Relaxed point defects in Ca3C3Se (P-6m2)

Each is one defect in a periodic cell, named by the atoms that it adds and removes. Nearby atoms may have rearranged, and its site needn't be the most stable one. Unless it was free, the lattice is the bulk crystal's, which may come from another functional.

One Ca vacancy (C21Ca20Se7, charge -2), relaxed in r2SCAN:
48
Lattice="4.0756 0 -9.2365 2.0378 10.5887 0 10.189 3.5296 0" pbc="T T T"
C 5.981 1.092 -9.233
Ca 10.242 3.569 -9.206
Ca 14.335 10.583 -9.226
C 6.153 1.192 -7.911
C 8.167 4.718 -7.916
C 12.223 4.723 -7.915
C 6.124 8.223 -7.916
C 14.282 8.224 -7.91
C 10.198 8.273 -7.908
C 12.262 11.77 -7.911
Ca 4.075 2.232 -6.537
Ca 8.047 9.477 -6.544
Ca 14.373 12.993 -6.525
Ca 8.131 2.333 -6.408
Ca 6.11 5.902 -6.423
Ca 10.212 5.879 -6.414
Ca 12.23 9.41 -6.424
Se 10.2 3.518 -4.659
Se 6.115 3.517 -4.626
Se 4.075 7.092 -4.621
Se 8.161 7.075 -4.624
Se 12.231 7.051 -4.618
Se 6.108 10.579 -4.58
Se 10.174 10.599 -4.621
Ca 4.063 2.347 -2.826
Ca 6.137 5.871 -2.81
Ca 8.154 9.397 -2.827
Ca 12.228 9.426 -2.809
Ca 10.183 5.752 -2.698
Ca 3.968 9.46 -2.71
Ca 10.291 12.999 -2.696
C 2.041 1.173 -1.322
C 4.06 4.688 -1.34
C 8.114 4.71 -1.326
C 6.08 8.233 -1.331
C 10.157 8.196 -1.333
C 12.213 11.71 -1.326
C 8.162 11.755 -1.335
Ca 2.05 3.459 -0.001
C 8.286 4.63 -0.003
C 4.076 4.704 -0.01
Ca 8.118 6.996 0
Ca 4.016 7.082 0.001
C 10.18 8.207 -0.003
C 6.099 8.259 -0.001
C 2.035 8.382 -0.005
Ca 6.078 10.646 -0.02
C 8.178 11.763 -0.005

One Ca vacancy (C21Ca20Se7, charge -1, atomic moments summing to 0.5 μB), relaxed in r2SCAN:
48
Lattice="4.0756 0 -9.2365 2.0378 10.5887 0 10.189 3.5296 0" pbc="T T T"
C 5.95 1.078 -9.232
Ca 10.255 3.568 -9.211
C 10.173 8.215 -9.233
Ca 14.318 10.622 -9.232
C 6.122 1.174 -7.918
C 8.162 4.682 -7.914
C 12.257 4.729 -7.92
C 6.136 8.233 -7.918
C 10.194 8.238 -7.904
C 14.278 8.249 -7.909
C 12.223 11.773 -7.907
Ca 4.043 2.28 -6.487
Ca 8.079 9.415 -6.488
Ca 14.395 13.007 -6.527
Ca 8.187 2.351 -6.386
Ca 6.104 5.897 -6.429
Ca 10.218 5.889 -6.418
Ca 12.227 9.42 -6.424
Se 10.226 3.538 -4.653
Se 6.131 3.527 -4.634
Se 12.232 7.048 -4.614
Se 4.076 7.087 -4.632
Se 8.169 7.056 -4.624
Se 6.105 10.593 -4.58
Se 10.184 10.605 -4.624
Ca 4.119 2.367 -2.84
Ca 10.155 5.804 -2.752
Ca 6.139 5.874 -2.812
Ca 3.993 9.4 -2.761
Ca 8.17 9.416 -2.809
Ca 12.212 9.432 -2.808
Ca 10.308 13.005 -2.701
C 2.007 1.159 -1.313
C 4.051 4.656 -1.339
C 8.141 4.714 -1.328
C 6.077 8.206 -1.327
C 10.161 8.226 -1.332
C 12.225 11.738 -1.326
C 8.123 11.763 -1.331
Ca 2.002 3.481 -0.001
C 8.312 4.629 -0.007
C 4.067 4.671 -0.009
Ca 8.137 6.996 -0.006
Ca 4.002 7.057 -0.001
C 10.169 8.245 -0.002
C 2.044 8.399 -0.005
Ca 6.064 10.585 -0.018
C 8.133 11.765 -0.001

One C vacancy (C20Ca21Se7, charge +2), loosely relaxed in r2SCAN:
48
Lattice="4.0756 0 -9.2365 2.0378 10.5887 0 10.189 3.5296 0" pbc="T T T"
Ca 10.275 10.56 -9.202
Ca 14.252 10.581 -9.2
C 6.082 1.171 -8.706
C 8.188 4.671 -7.93
C 12.269 4.75 -7.918
C 10.16 8.235 -7.922
C 14.255 8.212 -7.936
C 6.142 8.252 -7.944
C 12.241 11.827 -7.941
Ca 6.093 5.857 -6.451
Ca 3.907 2.445 -6.388
Ca 8.386 2.477 -6.364
Ca 10.193 5.889 -6.428
Ca 8.112 9.255 -6.389
Ca 12.209 9.392 -6.429
Ca 14.298 12.943 -6.434
Se 6.156 3.489 -4.732
Se 4.067 7.024 -4.682
Se 6.119 10.62 -4.654
Se 10.146 10.626 -4.742
Se 8.094 7.044 -4.628
Se 10.28 3.574 -4.525
Se 12.196 7.043 -4.544
Ca 4.218 2.42 -2.892
Ca 6.085 5.84 -2.867
Ca 10.028 5.989 -2.873
Ca 4.129 9.22 -2.901
Ca 8.14 9.447 -2.855
Ca 12.176 9.434 -2.863
Ca 10.204 12.915 -2.864
C 4.095 4.654 -1.354
C 10.159 8.233 -1.359
C 12.213 11.727 -1.367
C 8.134 11.759 -1.364
C 8.161 4.723 -1.341
C 6.05 8.258 -1.345
C 2.064 1.175 -0.737
Ca 8.109 7.093 -0.053
Ca 12.15 14.06 -0.084
Ca 6.165 3.545 -0.03
Ca 2.039 3.621 -0.033
C 4.119 4.665 -0.024
C 8.171 4.754 -0.009
Ca 4.063 7.015 -0.028
C 2.047 8.205 -0.037
C 6.057 8.232 -0.016
C 10.153 8.228 -0.03
C 8.163 11.803 -0.036

One C vacancy (C20Ca21Se7, charge -2), relaxed in r2SCAN:
48
Lattice="4.0756 0 -9.2365 2.0378 10.5887 0 10.189 3.5296 0" pbc="T T T"
Ca 6.188 3.386 -9.154
Ca 10.161 3.491 -9.176
C 12.22 4.658 -9.185
C 8.169 4.785 -9.234
Ca 12.247 7.03 -9.192
Ca 8.187 7.157 -9.203
C 6.058 8.202 -9.215
C 14.324 8.178 -9.196
C 10.258 8.325 -9.188
Ca 14.213 10.538 -9.182
C 12.155 11.695 -9.202
Ca 6.201 10.609 -9.095
C 8.147 4.76 -7.897
C 14.281 8.221 -7.863
C 6.079 8.257 -7.878
C 10.174 8.288 -7.862
C 12.145 11.748 -7.87
C 12.216 4.71 -7.848
Ca 8.254 2.368 -6.358
Ca 6.116 5.857 -6.443
Ca 10.178 5.879 -6.409
Ca 12.129 9.458 -6.442
Ca 14.311 12.958 -6.401
Ca 3.979 2.424 -6.326
Ca 8.15 9.328 -6.32
Se 12.205 7.111 -4.655
Se 10.218 3.519 -4.645
Se 6.192 3.56 -4.618
Se 4.071 6.995 -4.641
Se 8.164 7.031 -4.565
Se 6.112 10.605 -4.571
Se 10.173 10.601 -4.529
Ca 4.213 2.543 -2.825
Ca 10.289 5.84 -2.755
Ca 6.147 5.9 -2.759
Ca 3.973 9.253 -2.82
Ca 12.217 9.344 -2.743
Ca 8.109 9.436 -2.734
Ca 10.238 12.953 -2.727
C 2.376 1.72 -1.54
C 1.676 0.638 -1.438
C 8.121 4.657 -1.277
C 4.157 4.838 -1.322
C 10.221 8.168 -1.288
C 6.181 8.273 -1.283
C 12.142 11.643 -1.3
C 8.149 11.735 -1.293
Ca 5.82 10.749 -0.112

One C vacancy (C20Ca21Se7, charge -4), relaxed in r2SCAN:
48
Lattice="4.0756 0 -9.2365 2.0378 10.5887 0 10.189 3.5296 0" pbc="T T T"
Ca 4.446 0.232 -9.227
Ca 10.109 3.5 -9.225
C 8.053 4.753 -9.231
Ca 12.298 7.007 -9.19
C 6.089 8.327 -9.234
C 12.168 11.689 -9.215
C 12.216 4.663 -7.919
C 8.177 4.814 -7.907
C 6.103 8.247 -7.908
C 10.241 8.309 -7.906
C 14.346 8.276 -7.917
C 12.271 11.744 -7.89
C 6.15 1.184 -7.589
Ca 6.127 5.845 -6.469
Ca 10.171 5.884 -6.467
Ca 12.19 9.486 -6.477
Ca 14.306 12.946 -6.496
Ca 7.985 2.241 -6.378
Ca 4.28 2.257 -6.399
Ca 8.194 9.595 -6.403
Se 10.144 3.516 -4.758
Se 12.238 7.112 -4.775
Se 4.075 7.066 -4.62
Se 8.156 7.073 -4.636
Se 6.103 10.512 -4.62
Se 6.103 3.573 -4.487
Se 10.233 10.578 -4.448
Ca 10.338 5.799 -2.857
Ca 4 9.595 -2.851
Ca 3.89 2.242 -2.831
Ca 6.143 5.919 -2.778
Ca 12.252 9.307 -2.765
Ca 8.096 9.391 -2.739
Ca 10.24 13.003 -2.744
C 1.993 1.165 -1.656
C 3.985 4.724 -1.324
C 8.096 4.66 -1.34
C 6.18 8.151 -1.322
C 10.191 8.199 -1.337
C 8.086 11.709 -1.31
C 12.211 11.807 -1.329
Ca 2.053 3.094 -0.016
C 8.161 4.612 -0.013
Ca 4.09 7.141 -0.018
C 10.29 8.215 -0.009
C 6.194 8.293 0.001
Ca 10.196 10.587 -0.045
Ca 5.725 10.796 -0.02

One C vacancy (C20Ca21Se7, charge +1, atomic moments summing to 0.4 μB), loosely relaxed in r2SCAN:
48
Lattice="4.0756 0 -9.2365 2.0378 10.5887 0 10.189 3.5296 0" pbc="T T T"
C 8.153 4.677 -9.235
C 12.231 4.71 -9.227
Ca 10.195 10.553 -9.224
Ca 14.254 10.598 -9.216
Ca 16.276 14.097 -9.2
C 6.072 1.152 -9.074
C 8.161 4.648 -7.904
C 12.242 4.739 -7.898
C 6.14 8.236 -7.923
C 10.179 8.2 -7.916
C 14.244 8.246 -7.916
C 12.208 11.816 -7.91
Ca 3.892 2.476 -6.384
Ca 6.092 5.838 -6.438
Ca 10.197 5.887 -6.424
Ca 8.153 9.191 -6.39
Ca 12.198 9.426 -6.44
Ca 14.283 12.941 -6.421
Ca 8.391 2.498 -6.339
Se 6.122 3.464 -4.699
Se 4.069 7.054 -4.65
Se 6.152 10.619 -4.726
Se 10.142 10.632 -4.724
Se 8.123 7.022 -4.601
Se 12.178 7.102 -4.595
Se 10.287 3.571 -4.513
Ca 6.074 5.824 -2.851
Ca 4.175 9.319 -2.853
Ca 4.073 2.347 -2.828
Ca 10.137 5.971 -2.808
Ca 8.148 9.446 -2.838
Ca 12.191 9.448 -2.841
Ca 10.215 12.936 -2.815
C 4.074 4.702 -1.329
C 8.158 4.679 -1.322
C 6.068 8.221 -1.339
C 10.143 8.252 -1.339
C 8.151 11.734 -1.333
C 12.211 11.756 -1.347
C 2.265 1.3 -1.116
Ca 6.119 3.526 -0.051
Ca 8.127 7.056 -0.054
Ca 2.002 3.557 -0.022
Ca 4.058 7.027 -0.044
C 2.041 8.226 -0.018
C 6.084 8.208 -0.009
C 10.151 8.253 -0.009
C 8.139 11.771 -0.005

One C vacancy (C20Ca21Se7, charge -1, atomic moments summing to 0.4 μB), loosely relaxed in r2SCAN:
48
Lattice="4.0756 0 -9.2365 2.0378 10.5887 0 10.189 3.5296 0" pbc="T T T"
Ca 10.172 3.5 -9.168
C 12.236 4.671 -9.198
Ca 12.238 7.046 -9.194
Ca 8.173 7.143 -9.186
C 6.056 8.208 -9.211
C 14.321 8.177 -9.205
C 10.234 8.322 -9.203
Ca 14.214 10.538 -9.186
C 12.158 11.712 -9.203
Ca 6.187 3.384 -9.108
Ca 6.218 10.61 -9.052
C 8.152 4.737 -7.899
C 12.228 4.713 -7.863
C 14.296 8.207 -7.873
C 6.088 8.26 -7.876
C 10.187 8.282 -7.875
C 12.169 11.752 -7.873
Ca 6.116 5.861 -6.442
Ca 10.18 5.88 -6.409
Ca 12.134 9.457 -6.432
Ca 14.31 12.938 -6.408
Ca 3.974 2.43 -6.331
Ca 8.264 2.362 -6.338
Ca 8.163 9.326 -6.309
Se 6.198 3.548 -4.624
Se 10.225 3.527 -4.631
Se 4.062 6.992 -4.646
Se 8.16 7.039 -4.573
Se 12.189 7.103 -4.635
Se 6.108 10.616 -4.583
Se 10.173 10.603 -4.527
Ca 4.24 2.527 -2.838
Ca 6.135 5.897 -2.764
Ca 10.223 5.871 -2.772
Ca 4.012 9.229 -2.832
Ca 8.098 9.443 -2.737
Ca 12.213 9.352 -2.734
Ca 10.247 12.95 -2.725
C 2.355 1.721 -1.551
C 1.662 0.658 -1.464
C 8.143 4.669 -1.289
C 4.162 4.808 -1.322
C 10.21 8.165 -1.296
C 6.142 8.28 -1.297
C 12.156 11.647 -1.296
C 8.125 11.744 -1.295
Ca 5.829 10.748 -0.075
C 4.095 4.772 0.001

One C vacancy (C20Ca21Se7, charge -3, atomic moments summing to 0.5 μB), loosely relaxed in r2SCAN:
48
Lattice="4.0756 0 -9.2365 2.0378 10.5887 0 10.189 3.5296 0" pbc="T T T"
Ca 4.399 0.197 -9.223
Ca 10.142 3.51 -9.225
C 8.073 4.728 -9.234
Ca 12.273 7.027 -9.203
C 6.094 8.313 -9.235
C 12.172 11.704 -9.216
C 12.234 4.685 -7.919
C 8.185 4.781 -7.909
C 6.112 8.251 -7.907
C 10.229 8.298 -7.911
C 14.332 8.264 -7.915
C 12.26 11.758 -7.891
C 6.136 1.192 -7.686
Ca 6.119 5.85 -6.46
Ca 12.188 9.476 -6.458
Ca 14.304 12.952 -6.477
Ca 4.209 2.291 -6.417
Ca 8.046 2.277 -6.406
Ca 10.177 5.879 -6.44
Ca 8.175 9.542 -6.418
Se 10.165 3.53 -4.718
Se 12.232 7.088 -4.728
Se 4.078 7.051 -4.623
Se 8.156 7.063 -4.632
Se 6.111 10.558 -4.616
Se 6.112 3.558 -4.529
Se 10.211 10.581 -4.5
Ca 3.957 2.278 -2.818
Ca 10.288 5.824 -2.832
Ca 6.133 5.91 -2.801
Ca 12.24 9.335 -2.78
Ca 8.103 9.403 -2.763
Ca 4.027 9.53 -2.822
Ca 10.242 12.984 -2.764
C 2.01 1.169 -1.561
C 3.997 4.699 -1.328
C 8.11 4.673 -1.341
C 6.15 8.165 -1.33
C 10.184 8.2 -1.335
C 8.093 11.72 -1.311
C 12.211 11.791 -1.329
Ca 2.047 3.151 -0.013
C 8.171 4.636 -0.013
Ca 4.083 7.112 -0.007
C 10.273 8.214 -0.007
C 6.17 8.287 -0.005
Ca 10.192 10.586 -0.032
Ca 5.776 10.766 -0.01

One Se vacancy (C21Ca21Se6, charge +2), loosely relaxed in r2SCAN:
48
Lattice="4.0756 0 -9.2365 2.0378 10.5887 0 10.189 3.5296 0" pbc="T T T"
Ca 4.069 0.006 -9.192
C 8.143 4.691 -9.212
C 12.232 4.698 -9.187
C 6.133 8.244 -9.177
Ca 14.289 10.588 -9.233
C 10.199 8.244 -7.979
C 12.266 11.77 -7.987
C 6.098 1.184 -7.912
C 8.163 4.707 -7.887
C 12.264 4.693 -7.853
C 14.261 8.243 -7.914
C 6.139 8.271 -7.848
Ca 4.072 2.537 -6.527
Ca 8.319 9.31 -6.548
Ca 14.101 12.859 -6.53
Ca 8.129 2.361 -6.434
Ca 6.13 5.892 -6.416
Ca 10.198 5.853 -6.424
Ca 12.235 9.41 -6.44
Se 6.069 3.483 -4.614
Se 10.253 3.509 -4.608
Se 12.263 7.007 -4.621
Se 4.091 7.136 -4.62
Se 8.128 7.128 -4.629
Se 10.123 10.589 -4.641
Ca 6.126 5.891 -2.816
Ca 10.193 5.856 -2.801
Ca 12.228 9.401 -2.82
Ca 10.164 12.946 -2.807
Ca 4.069 2.545 -2.708
Ca 3.903 9.319 -2.691
Ca 8.301 9.315 -2.729
C 6.098 8.262 -1.404
C 8.118 11.743 -1.412
C 2.049 1.152 -1.342
C 4.05 4.689 -1.31
C 8.123 4.706 -1.281
C 10.173 8.232 -1.334
C 12.226 11.734 -1.273
C 6.106 8.26 -0.076
C 8.16 11.759 -0.085
C 2.036 1.165 -0.009
Ca 2.024 3.53 0.001
Ca 6.118 3.538 -0.007
Ca 4.087 7.028 -0.004
Ca 8.124 7.051 -0.004
C 10.172 8.234 -0.006
Ca 6.126 10.608 -0.045

One interstitial Ca atom (C21Ca22Se7, charge +2), loosely relaxed in r2SCAN:
50
Lattice="4.0756 0 -9.2365 2.0378 10.5887 0 10.189 3.5296 0" pbc="T T T"
C 12.254 4.712 -9.234
C 6.132 8.222 -9.234
C 14.222 8.248 -9.226
Ca 6.085 3.552 -9.089
Ca 6.143 10.587 -9.065
Ca 10.201 10.579 -9.124
C 12.311 11.845 -7.968
C 6.153 1.207 -7.893
C 8.237 4.706 -7.916
C 12.214 4.777 -7.909
C 6.16 8.147 -7.905
C 10.16 8.196 -7.916
C 14.198 8.263 -7.894
Ca 8.59 2.585 -6.558
Ca 3.657 2.597 -6.509
Ca 10.191 5.871 -6.454
Ca 8.171 8.925 -6.507
Ca 12.269 9.437 -6.457
Ca 14.259 12.888 -6.454
Ca 6.054 5.913 -6.428
Ca 8.153 11.793 -5.537
Se 6.103 3.636 -4.581
Se 10.295 3.577 -4.601
Se 4.054 7.08 -4.612
Se 12.113 7.114 -4.569
Se 6.024 10.527 -4.638
Se 10.288 10.544 -4.606
Se 8.15 6.946 -4.544
Ca 3.96 2.364 -2.759
Ca 10.207 5.862 -2.765
Ca 6.062 5.952 -2.827
Ca 4.046 9.391 -2.765
Ca 8.125 9.356 -2.768
Ca 12.252 9.366 -2.777
Ca 10.343 13.012 -2.793
C 8.083 11.711 -1.385
C 2.037 1.171 -1.311
C 8.204 4.649 -1.326
C 4.019 4.665 -1.333
C 6.093 8.219 -1.337
C 10.176 8.238 -1.316
C 12.214 11.812 -1.322
Ca 6.159 3.541 -0.206
Ca 4.068 7.002 -0.107
Ca 8.115 7.057 -0.131
Ca 10.187 10.6 -0.056
C 8.153 11.78 -0.063
C 2.061 1.195 0
C 4.094 4.665 -0.004
C 6.079 8.217 -0.007

One interstitial C atom (C22Ca21Se7, charge +2), loosely relaxed in r2SCAN:
50
Lattice="4.0756 0 -9.2365 2.0378 10.5887 0 10.189 3.5296 0" pbc="T T T"
C 5.978 1.212 -9.198
Ca 9.955 3.415 -9.189
C 12.023 4.689 -9.215
C 8.007 4.811 -9.231
C 10.288 8.461 -9.16
Ca 10.228 10.877 -9.21
Ca 16.054 14.041 -9.161
C 14.283 8.043 -9.15
C 7.485 2.74 -8.489
C 6.384 1.876 -8.072
C 7.611 4.131 -8.109
C 12.077 4.749 -7.887
C 6.214 8.208 -7.94
C 12.424 11.683 -7.931
C 14.226 8.203 -7.841
C 10.248 8.299 -7.836
Ca 4.208 2.506 -6.472
Ca 6.079 5.76 -6.515
Ca 12.302 9.438 -6.456
Ca 14.265 12.888 -6.456
Ca 8.198 9.161 -6.356
Ca 8.301 2.265 -6.169
Ca 10.55 6.021 -6.208
Se 6.182 10.53 -4.794
Se 8.162 6.933 -4.678
Se 4.172 7.088 -4.667
Se 6.231 3.545 -4.614
Se 10.257 3.534 -4.627
Se 10.174 10.508 -4.619
Se 12.388 7.005 -4.163
Ca 4.515 2.073 -3.019
Ca 12.319 9.705 -2.93
Ca 9.914 5.73 -2.77
Ca 6.11 5.882 -2.836
Ca 8.182 9.314 -2.769
Ca 4.126 9.442 -2.842
Ca 10.203 12.899 -2.725
C 12.178 11.747 -1.355
C 7.977 4.629 -1.306
C 10.083 8.038 -1.255
C 6.175 8.498 -1.252
C 8.252 11.718 -1.346
C 1.691 0.832 -1.177
C 4.175 5.179 -1.206
Ca 2.073 3.484 -1.034
Ca 10.29 10.385 -0.052
Ca 8.078 7.045 -0.001
Ca 4.194 7.326 -0.038
C 2.042 8.196 -0.03
C 8.359 11.689 -0.021

One interstitial C atom (C22Ca21Se7, charge -2), loosely relaxed in r2SCAN:
50
Lattice="4.0756 0 -9.2365 2.0378 10.5887 0 10.189 3.5296 0" pbc="T T T"
Ca 9.99 3.485 -9.166
Ca 14.239 10.445 -9.221
Ca 10.047 10.848 -9.158
C 12.279 11.726 -9.208
Ca 15.912 13.959 -9.225
Ca 6.246 3.293 -9.144
Ca 8.216 7.213 -9.09
Ca 12.242 7.09 -9.046
C 5.607 0.884 -8.406
C 11.937 4.687 -7.973
C 14.428 8.106 -7.962
C 10.287 8.472 -7.97
C 8.181 4.918 -7.909
C 5.974 8.117 -7.922
C 12.346 11.747 -7.881
C 6.603 1.462 -7.524
Ca 4.361 2.319 -6.496
Ca 6.124 5.866 -6.46
Ca 8.219 9.721 -6.472
Ca 10.175 5.85 -6.402
Ca 12.127 9.517 -6.391
Ca 14.223 12.891 -6.406
Ca 8.223 2.405 -6.261
Se 12.265 7.1 -4.766
Se 8.15 7.153 -4.682
Se 6.113 10.588 -4.692
Se 4.066 7.053 -4.606
Se 6.145 3.61 -4.52
Se 10.231 3.568 -4.516
Se 10.209 10.598 -4.466
Ca 4.044 2.398 -2.903
Ca 6.128 5.944 -2.771
Ca 10.164 5.983 -2.818
Ca 4.106 9.398 -2.789
Ca 8.09 9.427 -2.783
Ca 10.135 12.946 -2.767
Ca 12.257 9.345 -2.74
C 2.14 1.276 -1.732
C 8.067 4.762 -1.384
C 10.121 8.174 -1.371
C 6.084 8.25 -1.379
C 3.99 4.7 -1.32
C 8.12 11.746 -1.302
C 12.231 11.718 -1.337
C 1.699 0.99 -0.539
C 7.922 4.752 -0.065
C 10.286 8.102 -0.056
C 6.177 8.405 -0.068
C 4.003 4.851 0.001
C 1.983 8.125 -0.011

One interstitial C atom (C22Ca21Se7, charge -4), relaxed in r2SCAN:
50
Lattice="4.0756 0 -9.2365 2.0378 10.5887 0 10.189 3.5296 0" pbc="T T T"
Ca 12.403 7.182 -9.185
C 5.993 8.179 -9.221
C 10.292 8.206 -9.211
Ca 10.069 10.532 -9.233
Ca 6.56 3.246 -8.977
C 11.915 11.976 -9.019
C 8.656 2.134 -8.942
C 5.822 0.874 -7.975
C 4.383 4.496 -7.966
C 8.148 5.164 -8.03
C 12.154 4.798 -7.913
C 6.047 8.24 -7.897
C 10.255 8.221 -7.886
C 12.443 11.424 -7.759
Ca 8.435 2.118 -6.462
Ca 6.123 5.903 -6.543
Ca 10.157 5.949 -6.485
Ca 14.163 12.789 -6.478
Ca 4.097 2.293 -6.425
Ca 8.023 9.406 -6.418
Ca 12.255 9.451 -6.38
Se 6.173 3.516 -4.709
Se 10.158 3.564 -4.628
Se 12.275 7.034 -4.609
Se 4.087 7.067 -4.562
Se 8.145 7.088 -4.615
Se 10.15 10.511 -4.606
Se 6.066 10.589 -4.579
Ca 3.966 9.496 -2.863
Ca 6.123 5.946 -2.831
Ca 10.222 5.921 -2.762
Ca 10.022 12.824 -2.781
Ca 12.208 9.373 -2.715
Ca 8.133 9.52 -2.725
Ca 4.122 2.34 -2.526
C 1.823 1.034 -1.386
C 4.058 4.967 -1.438
C 10.242 8.224 -1.365
C 8.145 4.88 -1.335
C 6.21 8.221 -1.308
C 12.124 11.749 -1.318
C 8.272 11.775 -1.235
Ca 6.035 3.78 -0.183
C 1.781 0.967 -0.058
C 4.025 5.043 -0.106
Ca 4.072 7.32 -0.116
C 10.488 8.123 -0.06
Ca 9.926 3.437 -0.032
C 8.094 4.862 -0.005
Ca 9.981 10.561 -0.04

One interstitial C atom (C22Ca21Se7, charge +1, atomic moments summing to 0.5 μB), loosely relaxed in r2SCAN:
50
Lattice="4.0756 0 -9.2365 2.0378 10.5887 0 10.189 3.5296 0" pbc="T T T"
C 5.966 1.236 -9.23
Ca 9.913 3.411 -9.151
Ca 14.049 3.494 -9.189
C 12.014 4.672 -9.223
C 7.956 4.816 -9.228
Ca 12.168 7.035 -9.226
C 10.289 8.445 -9.179
Ca 10.221 10.882 -9.172
C 14.284 8.051 -9.136
C 7.552 2.687 -8.45
C 6.376 1.8 -8.058
C 7.649 4.148 -8.083
C 12.518 11.638 -7.986
C 12.052 4.728 -7.892
C 6.241 8.234 -7.943
C 14.232 8.19 -7.825
C 10.252 8.316 -7.849
Ca 4.212 2.485 -6.476
Ca 6.102 5.747 -6.504
Ca 12.313 9.439 -6.463
Ca 14.26 12.892 -6.471
Ca 8.214 9.209 -6.366
Ca 8.184 2.32 -6.174
Ca 10.504 5.989 -6.235
Se 6.176 10.55 -4.777
Se 8.163 6.953 -4.664
Se 4.173 7.085 -4.666
Se 10.239 3.516 -4.633
Se 6.159 3.56 -4.554
Se 10.196 10.534 -4.622
Se 12.356 7.013 -4.223
Ca 4.433 2.065 -2.988
Ca 12.329 9.68 -2.907
Ca 9.949 5.732 -2.783
Ca 6.11 5.898 -2.806
Ca 8.188 9.333 -2.758
Ca 4.119 9.453 -2.838
Ca 10.182 12.907 -2.727
C 8.216 11.719 -1.391
C 12.187 11.768 -1.358
C 8.006 4.636 -1.311
C 6.181 8.441 -1.27
C 1.75 0.866 -1.236
C 4.164 5.147 -1.222
C 10.089 8.058 -1.242
Ca 2.088 3.481 -0.949
C 8.378 11.672 -0.072
Ca 4.194 7.295 -0.034
C 2.063 8.227 -0.033
Ca 10.325 10.389 -0.037

One interstitial C atom (C22Ca21Se7, charge -1, atomic moments summing to 0.5 μB), loosely relaxed in r2SCAN:
50
Lattice="4.0756 0 -9.2365 2.0378 10.5887 0 10.189 3.5296 0" pbc="T T T"
C 8.092 4.759 -9.204
Ca 8.195 7.114 -9.191
C 6.076 8.129 -9.228
Ca 10.05 10.783 -9.154
C 12.232 11.754 -9.202
Ca 6.182 3.325 -9.144
Ca 12.225 7.124 -9.136
C 5.636 0.908 -8.416
C 12.056 4.73 -7.917
C 8.192 4.794 -7.877
C 6.028 8.14 -7.902
C 14.372 8.157 -7.941
C 10.222 8.401 -7.943
C 12.292 11.789 -7.875
C 6.553 1.432 -7.497
Ca 4.19 2.382 -6.487
Ca 6.117 5.864 -6.458
Ca 10.183 5.871 -6.413
Ca 8.219 9.527 -6.449
Ca 12.142 9.513 -6.386
Ca 14.232 12.918 -6.402
Ca 8.277 2.453 -6.276
Se 8.146 7.126 -4.663
Se 12.25 7.115 -4.746
Se 6.125 10.605 -4.714
Se 4.069 7.065 -4.607
Se 6.149 3.591 -4.536
Se 10.252 3.59 -4.497
Se 10.206 10.6 -4.512
Ca 4.065 2.4 -2.916
Ca 6.137 5.936 -2.795
Ca 10.179 6.003 -2.826
Ca 4.13 9.404 -2.804
Ca 12.236 9.356 -2.756
Ca 8.098 9.45 -2.799
Ca 10.144 12.925 -2.795
C 2.165 1.29 -1.732
C 10.144 8.186 -1.357
C 6.085 8.275 -1.362
C 3.992 4.694 -1.298
C 8.046 4.764 -1.337
C 12.202 11.704 -1.322
C 8.101 11.752 -1.299
C 1.73 0.999 -0.542
Ca 6.01 3.523 -0.029
C 7.993 4.783 -0.008
C 10.263 8.149 -0.037
C 6.129 8.371 -0.04
Ca 10.149 10.495 0.001
Ca 11.878 13.963 -0.019

One interstitial Se atom (C21Ca21Se8, charge +2), loosely relaxed in r2SCAN:
50
Lattice="4.0756 0 -9.2365 2.0378 10.5887 0 10.189 3.5296 0" pbc="T T T"
Ca 9.999 3.388 -9.192
C 8.079 4.769 -9.19
C 10.268 8.172 -9.207
Ca 10.332 10.522 -9.151
Ca 14.503 10.633 -9.181
Ca 12.335 6.966 -9.111
Ca 4.081 0.291 -9.025
C 6.335 1.416 -8.109
C 11.841 4.587 -7.994
C 14.498 8.193 -8.039
C 6.211 8.536 -8.029
C 12.411 11.519 -7.964
C 8.001 4.684 -7.877
C 10.255 8.174 -7.867
Se 4.806 2.712 -7.508
Ca 9.8 5.885 -6.594
Ca 14.243 12.651 -6.531
Ca 8.011 2.435 -6.378
Ca 6.103 5.633 -6.372
Ca 8.185 9.351 -6.436
Ca 12.181 9.389 -6.358
Ca 12.808 5.194 -5.846
Se 10.36 3.573 -4.804
Se 4.127 7 -4.677
Se 8.059 7.09 -4.672
Se 10.184 10.666 -4.671
Se 6.193 10.431 -4.636
Se 6.34 3.603 -4.382
Se 12.157 7.176 -4.143
Ca 9.913 5.758 -2.996
Ca 4.398 2.264 -2.938
Ca 4.126 9.362 -2.87
Ca 12.282 9.715 -2.888
Ca 8.181 9.407 -2.819
Ca 10.313 12.96 -2.756
Ca 6.116 5.918 -2.723
C 2.177 1.006 -1.493
C 10.079 8.38 -1.42
C 8.208 11.746 -1.37
C 12.303 11.822 -1.435
C 4.138 4.837 -1.285
C 8.298 4.752 -1.343
C 6.174 8.232 -1.291
Ca 2.099 3.56 -0.753
C 2.205 1.215 -0.223
C 10.253 8.264 -0.151
C 7.97 4.623 -0.072
Ca 4.062 7.134 -0.053
C 2.132 8.487 -0.124
C 8.301 11.631 -0.054
